Relaxed point defects in Bi6TeO12 (R-3)

Each is one defect in a periodic cell, named by the atoms that it adds and removes. Nearby atoms may have rearranged, and its site needn't be the most stable one. Unless it was free, the lattice is the bulk crystal's, which may come from another functional.

One O vacancy (Bi24O47Te4, charge +2), loosely relaxed in r2SCAN+rVV10:
75
Lattice="-5.2047 9.0149 0 5.2047 9.0149 0 0 6.0099 -12.4231" pbc="T T T"
Bi 1.508 13.795 -12.365
Te -5.187 15.037 -12.422
Bi 0.77 9.822 -12.298
Bi -2.257 12.404 -12.308
O -1.296 10.483 -11.802
O 1.872 11.693 -11.789
O -0.611 13.791 -11.825
O -4.076 16.239 -11.363
O 3.671 15.448 -11.321
O 0.475 22.504 -11.348
O 1.47 17.583 -10.443
O -0.529 19.557 -10.352
O -1.257 16.821 -10.321
O 0.68 10.078 -9.802
O -1.902 12.276 -9.796
O 1.445 13.718 -9.786
Bi -1.473 10.242 -9.415
Bi 2.309 11.582 -9.427
Bi -0.78 14.177 -9.412
Bi 1.854 7.794 -9.287
Te -0.009 18.007 -9.309
Bi -4.393 12.841 -9.215
Bi 2.852 15.298 -9.241
O 3.94 13.467 -8.79
O -3.107 14.665 -8.834
O 0.452 16.415 -8.284
O 1.099 19.178 -8.263
O -1.624 18.313 -8.238
O -1.144 10.868 -7.286
O 1.561 11.656 -7.279
O -0.451 13.596 -7.268
O 1.19 7.486 -6.933
O 3.365 15.394 -6.853
O -4.532 13.185 -6.812
Bi 3.73 13.271 -6.33
Bi -2.946 14.641 -6.345
Bi -0.779 8.21 -6.217
Te -0.017 12.027 -6.209
Bi -3.695 10.785 -6.096
Bi 0.765 15.851 -6.077
Bi 2.915 9.452 -6.043
O -3.215 8.658 -5.689
O 4.528 10.871 -5.705
O -1.282 16.536 -5.683
O 0.395 10.443 -5.149
O -1.604 12.393 -5.142
O 1.089 13.189 -5.122
O -1.133 4.886 -4.189
O 1.545 5.683 -4.201
O -0.468 7.628 -4.162
O -3.941 10.524 -3.693
O 0.639 16.2 -3.675
O 3.265 9.376 -3.649
Bi -2.95 8.612 -3.225
Bi 4.425 11.205 -3.214
Bi -1.507 16.269 -3.21
Te -0.007 6.014 -3.103
Bi 0.774 9.855 -2.984
Bi -2.292 12.445 -2.998
Bi 1.485 13.795 -2.993
O 1.927 11.685 -2.562
O -1.295 10.528 -2.533
O -0.671 13.868 -2.532
O 1.111 7.207 -2.058
O 0.446 4.473 -2.03
O -1.566 6.411 -2.026
O -0.441 1.567 -1.075
O 4.103 7.849 -1.062
O -3.614 8.657 -1.072
O 0.641 10.152 -0.55
O -1.964 12.352 -0.504
O 1.268 13.533 -0.531
Bi -1.532 10.224 -0.188
Bi 2.257 11.602 -0.133
Bi -0.784 14.184 -0.117

One Bi vacancy (Bi23O48Te4, charge -3), relaxed in r2SCAN+rVV10:
75
Lattice="-5.2047 9.0149 0 5.2047 9.0149 0 0 6.0099 -12.4231" pbc="T T T"
Bi 0.756 9.831 -12.308
Bi 1.518 13.795 -12.273
Bi -2.287 12.394 -12.235
O 1.943 11.653 -11.878
O -0.656 13.842 -11.869
O -1.291 10.466 -11.833
O 3.665 15.36 -11.434
O -4.036 16.178 -11.436
O 0.476 22.458 -11.368
O -1.095 16.847 -10.411
O 1.569 17.687 -10.398
O -0.469 19.581 -10.397
O 1.235 13.476 -9.859
O 0.65 10.213 -9.837
O -1.912 12.332 -9.812
Bi 2.283 11.611 -9.429
Bi -0.8 14.171 -9.41
Bi -1.47 10.171 -9.295
Te -0.01 18.028 -9.331
Bi 1.454 7.8 -9.159
Bi -4.442 12.85 -9.181
Bi 2.92 15.47 -9.165
O -0.68 7.866 -9.022
O -3.284 14.671 -8.855
O 3.914 13.515 -8.821
O 0.422 16.477 -8.261
O -1.576 18.424 -8.254
O 1.099 19.194 -8.249
O 1.595 11.715 -7.285
O -0.433 13.619 -7.25
O -1.091 10.915 -7.236
O 1.434 7.607 -6.92
O 2.919 15.236 -6.927
O -4.613 13.274 -6.813
Bi 3.631 13.301 -6.329
Bi -2.983 14.714 -6.347
Te 0.026 12.052 -6.181
Bi 2.836 9.353 -6.12
Bi -3.709 10.751 -6.096
Bi 0.827 15.824 -6.13
O 4.575 10.774 -5.65
O -3.379 8.686 -5.626
O -1.332 16.515 -5.591
O 0.602 10.591 -5.082
O -1.52 12.409 -5.079
O 1.135 13.282 -5.139
O -1.166 4.943 -4.177
O 1.527 5.695 -4.191
O -0.469 7.684 -3.956
O -3.869 10.565 -3.658
O 3.266 9.326 -3.591
O 0.709 16.111 -3.608
Bi -2.856 8.567 -3.35
Bi 4.43 11.162 -3.288
Bi -1.465 16.224 -3.248
Te -0.022 6.076 -3.072
Bi 0.765 9.781 -3.034
Bi -2.275 12.41 -2.986
Bi 1.55 13.787 -2.961
O -1.265 10.514 -2.547
O 1.978 11.655 -2.534
O -0.622 13.811 -2.523
O 0.439 4.466 -2.044
O 1.184 7.138 -1.952
O -1.593 6.327 -1.936
O -0.417 1.534 -1.141
O 4.148 7.786 -1.103
O -3.589 8.597 -1.116
O 0.659 10.141 -0.527
O -1.953 12.344 -0.52
O 1.28 13.499 -0.513
Bi -1.53 10.216 -0.116
Bi 2.294 11.567 -0.129
Bi -0.777 14.186 -0.133
Te -5.162 8.993 -0.047

One Bi vacancy (Bi23O48Te4, charge -2, atomic moments summing to 0.9 μB), loosely relaxed in r2SCAN+rVV10:
75
Lattice="-5.2047 9.0149 0 5.2047 9.0149 0 0 6.0099 -12.4231" pbc="T T T"
Bi 0.757 9.836 -12.315
Bi 1.517 13.795 -12.287
Bi -2.281 12.389 -12.233
O 1.936 11.658 -11.872
O -0.649 13.837 -11.862
O -1.289 10.464 -11.821
O 3.66 15.352 -11.427
O -4.03 16.175 -11.42
O 0.484 22.46 -11.366
O -1.128 16.844 -10.393
O 1.555 17.667 -10.394
O -0.474 19.577 -10.391
O 1.268 13.51 -9.853
O 0.667 10.193 -9.83
O -1.912 12.335 -9.812
Bi 2.296 11.612 -9.432
Bi -0.793 14.18 -9.411
Bi -1.463 10.178 -9.295
Te -0.019 18.022 -9.326
Bi 1.444 7.797 -9.161
Bi -4.428 12.847 -9.185
Bi 2.919 15.454 -9.181
O -0.684 7.853 -9.027
O 3.924 13.512 -8.811
O -3.263 14.679 -8.832
O 0.427 16.465 -8.261
O -1.592 18.418 -8.254
O 1.089 19.19 -8.243
O 1.613 11.724 -7.282
O -1.078 10.918 -7.24
O -0.431 13.629 -7.248
O 2.873 15.215 -6.959
O 1.44 7.614 -6.932
O -4.601 13.278 -6.796
Bi 3.634 13.295 -6.331
Bi -2.977 14.715 -6.346
Te 0.034 12.058 -6.183
Bi 2.83 9.366 -6.116
Bi -3.711 10.747 -6.096
Bi 0.817 15.818 -6.123
O 4.559 10.784 -5.655
O -3.368 8.677 -5.615
O -1.346 16.513 -5.606
O 0.618 10.595 -5.087
O -1.515 12.414 -5.083
O 1.146 13.29 -5.143
O -1.172 4.943 -4.183
O 1.524 5.713 -4.199
O -0.498 7.69 -3.957
O -3.871 10.56 -3.658
O 3.262 9.323 -3.609
O 0.709 16.117 -3.619
Bi -2.852 8.574 -3.349
Bi 4.426 11.162 -3.279
Bi -1.465 16.221 -3.242
Te -0.028 6.077 -3.075
Bi 0.766 9.782 -3.033
Bi -2.275 12.408 -2.988
Bi 1.555 13.787 -2.959
O -1.279 10.496 -2.558
O 1.992 11.654 -2.533
O -0.622 13.811 -2.52
O 0.444 4.471 -2.051
O 1.183 7.15 -1.97
O -1.595 6.325 -1.938
O -0.434 1.531 -1.127
O 4.15 7.783 -1.099
O -3.586 8.62 -1.112
O 0.653 10.147 -0.532
O -1.958 12.339 -0.527
O 1.284 13.502 -0.51
Bi -1.532 10.213 -0.114
Bi 2.29 11.57 -0.125
Bi -0.777 14.179 -0.134
Te -5.162 8.99 -0.043

One Te vacancy (Bi24O48Te3, charge -6), loosely relaxed in r2SCAN+rVV10:
75
Lattice="-5.2047 9.0149 0 5.2047 9.0149 0 0 6.0099 -12.4231" pbc="T T T"
Bi 0.734 9.663 -12.34
Bi -2.408 12.552 -12.335
Bi 1.684 13.837 -12.329
O -1.405 10.314 -11.674
O 2.208 11.68 -11.673
O -0.779 14.07 -11.678
O 2.995 15.463 -11.398
O -3.732 16.727 -11.414
O 0.709 21.886 -11.409
O -1.08 16.833 -10.253
O 1.557 17.699 -10.266
O -0.51 19.554 -10.254
O 0.65 10.19 -9.794
O -1.944 12.367 -9.796
O 1.266 13.52 -9.825
Bi -1.526 10.229 -9.461
Bi 2.304 11.606 -9.461
Bi -0.795 14.229 -9.47
Bi 1.555 7.858 -9.285
Bi -4.394 12.759 -9.276
Bi 2.825 15.453 -9.272
Te -0.007 18.03 -9.215
O -3.333 14.696 -8.964
O -0.645 7.789 -8.927
O 3.965 13.572 -8.905
O 0.473 16.485 -8.136
O -1.586 18.382 -8.132
O 1.092 19.23 -8.149
O -1.197 10.939 -7.27
O 1.543 11.514 -7.254
O -0.312 13.602 -7.271
O 1.259 7.501 -6.678
O -4.551 13.212 -6.663
O 3.285 15.363 -6.641
Bi -0.784 8.194 -6.391
Bi 3.702 13.25 -6.383
Bi -2.921 14.619 -6.39
Te 0.001 12.02 -6.212
Bi 2.924 9.419 -6.037
Bi -3.7 10.789 -6.043
Bi 0.786 15.845 -6.036
O -3.282 8.676 -5.785
O 4.553 10.826 -5.763
O -1.257 16.538 -5.748
O 0.315 10.438 -5.154
O -1.541 12.525 -5.17
O 1.2 13.101 -5.154
O -1.09 4.81 -4.278
O 1.588 5.657 -4.295
O -0.471 7.555 -4.29
O 3.335 9.343 -3.463
O -3.963 10.466 -3.522
O 0.647 16.25 -3.501
Te 0.009 6.01 -3.212
Bi -2.823 8.586 -3.155
Bi 4.397 11.28 -3.152
Bi -1.554 16.181 -3.142
Bi 0.796 9.81 -2.954
Bi -2.302 12.434 -2.963
Bi 1.528 13.809 -2.963
O -1.266 10.519 -2.602
O 1.947 11.671 -2.63
O -0.647 13.85 -2.633
O 0.512 4.486 -2.173
O -1.554 6.341 -2.16
O 1.083 7.207 -2.174
O -0.705 2.155 -1.018
O 3.732 7.313 -1.013
O -2.992 8.573 -1.028
O -2.201 12.362 -0.751
O 1.407 13.718 -0.751
O 0.775 9.971 -0.746
Bi -1.68 10.202 -0.097
Bi 2.409 11.489 -0.091
Bi -0.733 14.375 -0.087

One Te vacancy (Bi24O48Te3, charge -5, atomic moments summing to 0.9 μB), loosely relaxed in r2SCAN+rVV10:
75
Lattice="-5.2047 9.0149 0 5.2047 9.0149 0 0 6.0099 -12.4231" pbc="T T T"
Bi 0.748 9.69 -12.319
Bi -2.398 12.574 -12.339
Bi 1.726 13.837 -12.325
O 2.271 11.698 -11.669
O -0.808 14.119 -11.685
O -1.5 10.1 -11.622
O 0.741 21.851 -11.465
O 2.995 15.531 -11.431
O -3.745 16.779 -11.447
O 1.544 17.728 -10.276
O -1.093 16.839 -10.233
O -0.54 19.572 -10.211
O 1.279 13.535 -9.88
O 0.622 10.241 -9.846
O -1.914 12.343 -9.847
Bi -0.797 14.235 -9.483
Bi -1.544 10.203 -9.396
Bi 2.309 11.619 -9.444
Bi 1.547 7.865 -9.293
Bi -4.384 12.773 -9.316
Bi 2.837 15.455 -9.29
Te -0.019 18.038 -9.203
O -3.32 14.711 -9.06
O -0.646 7.808 -8.95
O 3.974 13.577 -8.984
O 0.498 16.499 -8.132
O -1.594 18.362 -8.104
O 1.085 19.239 -8.132
O -0.259 13.596 -7.278
O -1.214 10.947 -7.223
O 1.537 11.456 -7.233
O 1.264 7.502 -6.729
O -4.535 13.214 -6.716
O 3.288 15.359 -6.684
Bi -0.782 8.19 -6.385
Bi 3.717 13.249 -6.394
Bi -2.906 14.619 -6.391
Te 0.014 12.024 -6.197
Bi 2.915 9.407 -6.033
Bi -3.709 10.787 -6.039
Bi 0.793 15.844 -6.044
O -3.276 8.681 -5.752
O 4.543 10.819 -5.725
O -1.255 16.519 -5.716
O -1.517 12.581 -5.168
O 1.243 13.09 -5.157
O 0.302 10.438 -5.118
O -1.077 4.798 -4.317
O 1.6 5.676 -4.324
O -0.465 7.554 -4.308
O -3.965 10.467 -3.461
O 0.654 16.238 -3.466
O 3.317 9.328 -3.412
Te 0.013 6.004 -3.232
Bi -2.83 8.586 -3.138
Bi 4.374 11.27 -3.148
Bi -1.542 16.176 -3.128
Bi 0.791 9.822 -2.952
Bi -2.33 12.434 -2.978
Bi 1.534 13.799 -2.964
O -1.27 10.533 -2.555
O 1.958 11.661 -2.631
O -0.638 13.82 -2.569
O 0.519 4.47 -2.219
O -1.563 6.322 -2.204
O 1.078 7.194 -2.18
O -0.778 2.204 -0.99
O 3.738 7.29 -0.983
O -2.99 8.541 -0.995
O -2.326 12.364 -0.76
O 0.81 10.058 -0.697
O 1.478 13.621 -0.721
Bi -1.719 10.215 -0.095
Bi 2.407 11.52 -0.084
Bi -0.738 14.357 -0.097

One interstitial O atom (Bi24O49Te4, charge -2), loosely relaxed in r2SCAN+rVV10:
77
Lattice="-5.2047 9.0149 0 5.2047 9.0149 0 0 6.0099 -12.4231" pbc="T T T"
Bi 0.745 9.83 -12.281
Bi -2.264 12.463 -12.277
Bi 1.531 13.761 -12.284
O -1.315 10.512 -11.971
O 1.96 11.637 -11.995
O -0.634 13.892 -11.986
O -4.031 16.173 -11.454
O 0.4 22.447 -11.451
O 3.626 15.468 -11.448
O -1.092 16.84 -10.405
O 1.572 17.676 -10.413
O -0.475 19.568 -10.409
O 0.524 10.167 -9.953
O 1.357 13.413 -9.956
O -1.88 12.488 -9.945
Bi -1.587 10.284 -9.435
Bi 2.288 11.515 -9.44
Bi -0.704 14.249 -9.437
Te -0.001 18.029 -9.334
O 0.004 6.011 -9.164
Bi 1.336 7.658 -9.176
Bi -4.445 13.048 -9.175
Bi 3.115 15.346 -9.173
O -0.943 8.246 -8.594
O 3.737 13.083 -8.597
O -2.786 14.726 -8.608
O 0.469 16.491 -8.253
O -1.573 18.388 -8.254
O 1.095 19.213 -8.262
O -1.163 10.89 -7.273
O 1.551 11.57 -7.281
O -0.388 13.583 -7.277
O 1.223 7.487 -6.785
O -4.546 13.231 -6.768
O 3.307 15.336 -6.764
Bi -0.825 8.234 -6.319
Bi 3.682 13.192 -6.314
Bi -2.872 14.626 -6.32
Te -0.001 12.016 -6.206
Bi 2.917 9.417 -6.134
Bi -3.702 10.795 -6.14
Bi 0.787 15.842 -6.134
O -3.283 8.671 -5.736
O 4.549 10.834 -5.723
O -1.267 16.531 -5.713
O 0.44 10.467 -5.127
O -1.566 12.4 -5.125
O 1.117 13.181 -5.134
O -1.134 4.854 -4.137
O 1.561 5.606 -4.142
O -0.426 7.566 -4.135
O 3.27 9.359 -3.676
O -3.93 10.51 -3.703
O 0.649 16.193 -3.689
Bi -2.921 8.6 -3.252
Bi 4.423 11.202 -3.25
Bi -1.513 16.251 -3.244
Te 0 6.008 -3.077
Bi 0.775 9.822 -2.975
Bi -2.286 12.435 -2.975
Bi 1.518 13.791 -2.981
O -1.29 10.494 -2.579
O 1.962 11.669 -2.607
O -0.664 13.872 -2.593
O 0.435 4.436 -2.023
O -1.58 6.403 -2.019
O 1.139 7.179 -2.025
O -0.429 1.556 -1.143
O 4.076 7.857 -1.14
O -3.641 8.618 -1.146
O 0.649 10.21 -0.577
O -1.908 12.352 -0.562
O 1.253 13.499 -0.589
Bi -1.51 10.238 -0.114
Bi 2.285 11.605 -0.12
Bi -0.78 14.205 -0.12
Te 0 18.029 -0.052

One interstitial O atom (Bi24O49Te4, charge -1, atomic moments summing to 0.9 μB), loosely relaxed in r2SCAN+rVV10:
77
Lattice="-5.2047 9.0149 0 5.2047 9.0149 0 0 6.0099 -12.4231" pbc="T T T"
Bi 0.771 9.82 -12.294
Bi -2.253 12.451 -12.282
Bi 1.529 13.764 -12.285
O -0.633 13.891 -11.959
O -1.281 10.511 -11.924
O 1.989 11.629 -11.901
O 0.405 22.44 -11.459
O 3.621 15.463 -11.445
O -4.041 16.166 -11.444
O -1.107 16.862 -10.405
O 1.552 17.742 -10.42
O -0.562 19.61 -10.41
O 0.601 10.186 -9.89
O -1.898 12.49 -9.932
O 1.337 13.385 -9.911
Bi -1.582 10.296 -9.419
Bi 2.272 11.535 -9.42
Bi -0.711 14.255 -9.436
Te -0.03 18.069 -9.344
Bi 1.341 7.617 -9.175
Bi -4.424 13.012 -9.203
Bi 3.112 15.38 -9.189
O -0.018 5.967 -9.126
O 3.728 12.991 -8.651
O -0.959 8.24 -8.628
O -2.778 14.706 -8.628
O -1.619 18.465 -8.281
O 1.09 19.262 -8.293
O 0.431 16.547 -8.248
O -1.153 10.878 -7.274
O 1.57 11.572 -7.288
O -0.396 13.577 -7.286
O 1.223 7.471 -6.796
O -4.549 13.219 -6.79
O 3.305 15.325 -6.787
Bi -0.821 8.214 -6.316
Bi 3.693 13.191 -6.297
Bi -2.88 14.613 -6.312
Te 0.002 12.017 -6.21
Bi 2.901 9.421 -6.124
Bi -3.707 10.799 -6.137
Bi 0.779 15.858 -6.141
O -3.272 8.674 -5.749
O 4.541 10.835 -5.722
O -1.282 16.527 -5.72
O 0.453 10.467 -5.137
O -1.561 12.396 -5.134
O 1.132 13.177 -5.149
O -1.113 4.831 -4.136
O 1.571 5.605 -4.138
O -0.42 7.553 -4.136
O 3.266 9.36 -3.681
O -3.928 10.507 -3.711
O 0.649 16.194 -3.707
Bi -2.921 8.597 -3.254
Bi -1.512 16.251 -3.253
Bi 4.426 11.193 -3.246
Te 0.009 6 -3.073
Bi 0.78 9.824 -2.976
Bi -2.281 12.426 -2.983
Bi 1.519 13.792 -2.99
O -1.283 10.491 -2.573
O 1.956 11.671 -2.596
O -0.658 13.865 -2.602
O 0.46 4.431 -2.01
O -1.569 6.384 -2.017
O 1.148 7.163 -2.005
O -0.422 1.563 -1.132
O 4.065 7.864 -1.14
O -3.642 8.616 -1.147
O 0.663 10.194 -0.565
O -1.92 12.359 -0.573
O 1.265 13.519 -0.582
Bi -1.503 10.243 -0.12
Bi 2.287 11.616 -0.126
Bi -0.782 14.223 -0.15
Te -0.001 18.026 -0.053

One interstitial Bi atom (Bi25O48Te4, charge +5), loosely relaxed in r2SCAN+rVV10:
77
Lattice="-5.2047 9.0149 0 5.2047 9.0149 0 0 6.0099 -12.4231" pbc="T T T"
Bi 0.772 9.859 -12.359
Bi -2.26 12.426 -12.355
Bi 1.49 13.775 -12.363
O -1.262 10.535 -11.791
O 1.913 11.677 -11.812
O -0.649 13.833 -11.8
O 3.575 15.428 -11.42
O -4.047 16.23 -11.43
O 0.442 22.419 -11.426
O -1.203 16.926 -10.398
O 1.545 17.517 -10.403
O -0.337 19.602 -10.408
O 0.747 10.142 -9.786
O -2.025 12.309 -9.777
O 1.255 13.624 -9.804
Bi 1.771 7.982 -9.465
Bi -1.448 10.213 -9.454
Bi 2.277 11.685 -9.461
Bi -4.391 12.489 -9.463
Bi -0.847 14.172 -9.46
Bi 2.6 15.579 -9.461
Te -0.002 18.02 -9.304
O -0.601 7.706 -8.87
O -3.448 14.692 -8.899
O 4.019 13.629 -8.836
O 0.431 16.449 -8.269
O -1.579 18.423 -8.264
O 1.141 19.186 -8.275
Bi -0.002 6.005 -7.77
O -1.143 10.858 -7.262
O 1.579 11.621 -7.27
O -0.426 13.596 -7.267
O 0.605 4.308 -6.667
O 1.185 7.388 -6.698
O -1.764 6.334 -6.647
Te 0 12.025 -6.232
Bi -0.814 8.543 -6.078
Bi 2.926 9.345 -6.077
Bi -3.757 10.818 -6.084
Bi 3.426 13.044 -6.074
Bi -2.606 14.471 -6.075
Bi 0.847 15.872 -6.075
O -3.175 8.721 -5.758
O 4.456 10.886 -5.753
O -1.253 16.425 -5.734
O 0.331 10.44 -5.129
O -1.546 12.524 -5.133
O 1.204 13.113 -5.136
O -1.162 4.806 -4.11
O 1.628 5.604 -4.117
O -0.446 7.628 -4.112
O 3.291 9.353 -3.724
O -3.943 10.496 -3.747
O 0.65 16.212 -3.736
Bi -2.944 8.606 -3.182
Bi 4.432 11.171 -3.181
Bi -1.489 16.271 -3.175
Te 0.002 6.012 -3.107
Bi 0.806 9.829 -2.923
Bi -2.301 12.41 -2.921
Bi 1.503 13.818 -2.925
O 1.975 11.687 -2.562
O -1.28 10.48 -2.54
O -0.682 13.873 -2.549
O 0.459 4.459 -2.041
O -1.57 6.387 -2.036
O 1.12 7.189 -2.048
O -0.462 1.548 -1.076
O 4.083 7.833 -1.068
O -3.636 8.636 -1.077
O 0.682 10.162 -0.564
O -1.975 12.348 -0.551
O 1.28 13.556 -0.572
Bi -1.503 10.218 -0.188
Bi 2.302 11.624 -0.194
Bi -0.807 14.206 -0.191
Te 5.2 9.01 -0.008

One interstitial Bi atom (Bi25O48Te4, charge +3), loosely relaxed in r2SCAN+rVV10:
77
Lattice="-5.2047 9.0149 0 5.2047 9.0149 0 0 6.0099 -12.4231" pbc="T T T"
Bi 0.751 9.812 -12.37
Bi -2.279 12.462 -12.369
Bi 1.536 13.773 -12.376
O -1.294 10.527 -11.828
O 1.935 11.651 -11.845
O -0.634 13.864 -11.838
O 3.597 15.388 -11.42
O -4.096 16.244 -11.42
O 0.483 22.471 -11.421
O -1.095 16.822 -10.39
O 1.585 17.673 -10.402
O -0.488 19.57 -10.402
O 0.674 10.163 -9.83
O -1.952 12.36 -9.823
O 1.279 13.542 -9.842
Bi -1.521 10.244 -9.537
Bi 2.288 11.596 -9.548
Bi -0.774 14.213 -9.543
Bi 1.616 7.937 -9.313
Bi -4.345 12.659 -9.321
Bi 2.724 15.459 -9.322
Te 0 18.026 -9.32
O -0.647 7.619 -8.722
O 4.122 13.638 -8.702
O -3.496 14.778 -8.728
O 0.483 16.473 -8.261
O -1.581 18.383 -8.254
O 1.112 19.221 -8.271
Bi -0.008 6.001 -7.281
O -1.089 10.829 -7.295
O 1.562 11.681 -7.304
O -0.485 13.563 -7.294
O 1.248 8.018 -6.958
O -4.075 12.944 -6.955
O 2.807 15.048 -6.957
Te -0.01 12.024 -6.254
Bi -0.747 8.738 -6.162
Bi 3.201 12.989 -6.172
Bi -2.466 14.323 -6.168
Bi 2.932 9.332 -6.087
Bi -3.779 10.822 -6.1
Bi 0.863 15.906 -6.092
O -3.198 8.64 -5.671
O 4.552 10.889 -5.67
O -1.321 16.492 -5.658
O 0.288 10.454 -5.143
O -1.516 12.552 -5.145
O 1.2 13.061 -5.144
O -1.165 4.88 -4.243
O 1.569 5.551 -4.231
O -0.384 7.592 -4.227
O 3.266 9.358 -3.579
O -3.923 10.52 -3.601
O 0.657 16.192 -3.58
Te 0.002 6.004 -3.174
Bi -2.935 8.601 -3.207
Bi 4.436 11.187 -3.218
Bi -1.503 16.269 -3.204
Bi 0.816 9.822 -2.874
Bi -2.316 12.408 -2.876
Bi 1.503 13.833 -2.882
O -1.257 10.52 -2.511
O 1.929 11.688 -2.538
O -0.662 13.839 -2.525
O 0.446 4.452 -2.069
O -1.566 6.377 -2.063
O 1.115 7.173 -2.069
O -0.478 1.571 -1.079
O 4.089 7.812 -1.072
O -3.607 8.664 -1.076
O 0.685 10.127 -0.556
O 1.31 13.576 -0.566
O -2.002 12.368 -0.542
Bi 2.305 11.593 -0.152
Bi -0.777 14.229 -0.151
Bi -1.534 10.234 -0.145
Te 5.203 9.018 -0.018

One interstitial Bi atom (Bi25O48Te4, charge +4, atomic moments summing to 0.9 μB), loosely relaxed in r2SCAN+rVV10:
77
Lattice="-5.2047 9.0149 0 5.2047 9.0149 0 0 6.0099 -12.4231" pbc="T T T"
Bi 0.757 9.832 -12.369
Bi -2.269 12.446 -12.373
Bi 1.523 13.77 -12.376
O -1.281 10.536 -11.821
O 1.928 11.656 -11.839
O -0.635 13.845 -11.828
O 3.578 15.391 -11.417
O -4.094 16.237 -11.425
O 0.458 22.456 -11.421
O -1.124 16.856 -10.388
O 1.586 17.628 -10.387
O -0.428 19.587 -10.398
O 0.689 10.16 -9.819
O -1.989 12.351 -9.81
O 1.279 13.562 -9.829
Bi -1.514 10.234 -9.516
Bi 2.293 11.612 -9.527
Bi -0.789 14.208 -9.527
Bi 1.646 7.936 -9.384
Bi -4.371 12.636 -9.373
Bi 2.723 15.494 -9.373
Te 0.005 18.026 -9.309
O -0.616 7.643 -8.789
O -3.48 14.754 -8.791
O 4.086 13.667 -8.736
O 0.468 16.468 -8.254
O -1.581 18.403 -8.257
O 1.12 19.221 -8.263
Bi 0.013 6.019 -7.396
O -1.115 10.828 -7.278
O 1.582 11.631 -7.288
O -0.453 13.558 -7.292
O 1.243 7.862 -6.848
O -4.237 13.044 -6.834
O 3.027 15.217 -6.772
Te 0.004 12.008 -6.259
Bi -0.801 8.696 -6.119
Bi 2.935 9.306 -6.098
Bi -3.814 10.833 -6.095
Bi 3.265 12.996 -6.132
Bi -2.466 14.345 -6.13
Bi 0.876 15.911 -6.09
O -3.23 8.705 -5.694
O 4.475 10.89 -5.699
O -1.255 16.47 -5.694
O 0.289 10.434 -5.137
O -1.512 12.547 -5.144
O 1.219 13.053 -5.147
O -1.132 4.82 -4.211
O 1.605 5.588 -4.212
O -0.416 7.593 -4.2
O 3.257 9.352 -3.651
O -3.945 10.521 -3.663
O 0.659 16.19 -3.656
Te 0.01 6 -3.166
Bi -2.951 8.613 -3.201
Bi 4.416 11.181 -3.199
Bi -1.5 16.265 -3.198
Bi 0.809 9.815 -2.885
Bi -2.313 12.407 -2.879
Bi 1.498 13.825 -2.891
O -1.27 10.501 -2.519
O 1.935 11.682 -2.546
O -0.67 13.853 -2.538
O 0.472 4.45 -2.073
O -1.561 6.358 -2.066
O 1.121 7.175 -2.075
O -0.493 1.559 -1.075
O 4.077 7.82 -1.076
O -3.635 8.657 -1.086
O 0.68 10.14 -0.551
O 1.298 13.568 -0.572
O -1.986 12.358 -0.544
Bi 2.3 11.605 -0.156
Bi -0.788 14.22 -0.153
Bi -1.518 10.226 -0.148
Te 5.193 9.014 -0.02

One interstitial Te atom (Bi24O48Te5, charge +6), loosely relaxed in r2SCAN+rVV10:
77
Lattice="-5.2047 9.0149 0 5.2047 9.0149 0 0 6.0099 -12.4231" pbc="T T T"
Bi 0.766 9.844 -12.364
Bi -2.254 12.42 -12.359
Bi 1.497 13.755 -12.368
O -1.254 10.542 -11.757
O 1.892 11.658 -11.778
O -0.631 13.807 -11.767
O 3.582 15.431 -11.429
O -4.028 16.203 -11.433
O 0.436 22.4 -11.433
O -1.194 16.91 -10.415
O 1.555 17.513 -10.418
O -0.337 19.592 -10.424
O 0.767 10.087 -9.751
O 1.281 13.637 -9.762
O -2.061 12.299 -9.743
Bi 1.784 7.961 -9.485
Bi 2.274 11.641 -9.451
Bi -4.397 12.473 -9.483
Bi 2.612 15.573 -9.483
Bi -1.468 10.216 -9.444
Bi -0.817 14.164 -9.448
Te 0.004 18.008 -9.326
O -0.504 7.525 -8.825
O 4.121 13.795 -8.801
O -3.626 14.68 -8.839
O 0.412 16.43 -8.291
O -1.569 18.438 -8.287
O 1.166 19.16 -8.297
Te 0.007 5.996 -7.775
O -1.159 10.858 -7.254
O 1.577 11.588 -7.263
O -0.412 13.59 -7.254
O 0.513 4.462 -6.726
O -1.567 6.324 -6.711
O 1.092 7.208 -6.743
Te 0.002 12.01 -6.224
Bi -0.8 8.524 -6.065
Bi 2.938 9.365 -6.096
Bi -3.733 10.784 -6.101
Bi 3.425 13.042 -6.062
Bi -2.609 14.448 -6.064
Bi 0.82 15.857 -6.096
O -3.134 8.703 -5.801
O 4.441 10.922 -5.794
O -1.276 16.383 -5.784
O 0.351 10.428 -5.128
O -1.554 12.494 -5.13
O 1.198 13.11 -5.134
O -1.171 4.8 -4.114
O 1.625 5.576 -4.117
O -0.438 7.618 -4.113
O 3.316 9.347 -3.771
O -3.946 10.462 -3.793
O 0.635 16.212 -3.781
Bi -2.948 8.584 -3.187
Bi 4.444 11.16 -3.184
Bi -1.492 16.268 -3.181
Te 0.003 5.997 -3.105
Bi 0.815 9.822 -2.925
Bi -2.299 12.386 -2.919
Bi 1.496 13.808 -2.926
O 1.984 11.681 -2.572
O -0.69 13.859 -2.558
O -1.274 10.458 -2.549
O 0.444 4.442 -2.041
O -1.564 6.383 -2.036
O 1.129 7.165 -2.047
O -0.444 1.536 -1.082
O 4.078 7.83 -1.077
O -3.638 8.611 -1.087
O 0.695 10.149 -0.57
O -1.979 12.327 -0.554
O 1.279 13.551 -0.578
Bi -1.491 10.201 -0.198
Bi 2.303 11.621 -0.203
Bi -0.81 14.185 -0.202
Te 0 18.011 -0.018
